Relaxed structures from a DFT study of gaseous NbO(OH)3; name: trihydroxooxoniobium

They can include metastable forms and fragments. An ion may have rearranged or come apart. Learned potentials proposed many of the starting structures.

The neutral form of NbO(OH)3 (3 H, 1 Nb and 4 O atoms, singlet), relaxed in ωB97X-D3(BJ):
8
pbc="F F F"
Nb -0.046 -0.037 -0.042
O -1.094 -0.928 -1.031
O -1.003 0.596 1.477
H -1.922 0.476 1.722
O 0.644 1.437 -1.029
H 0.484 1.703 -1.935
O 1.384 -1.163 0.519
H 1.552 -2.084 0.319

The cation of NbO(OH)3 (3 H, 1 Nb and 4 O atoms, charge +1, doublet), relaxed in ωB97X-D3(BJ):
8
pbc="F F F"
Nb -0.194 -0.161 -0.18
O -1.472 -1.12 -1.19
O -0.934 0.417 1.369
H -1.406 0.678 2.165
O 0.285 1.245 -1.216
H 0.649 2.067 -1.565
O 1.138 -1.342 0.155
H 1.936 -1.785 0.462

The anion of NbO(OH)3 (3 H, 1 Nb and 4 O atoms, charge -1, doublet), relaxed in ωB97X-D3(BJ):
8
pbc="F F F"
Nb -0.138 -0.382 -0.094
O -1.065 -1.303 -1.242
O -1.223 0.384 1.412
H -1.274 1.342 1.31
O -0.006 1.595 -0.594
H 0.398 1.772 -1.444
O 1.543 -1.273 0.504
H 1.765 -2.135 0.148
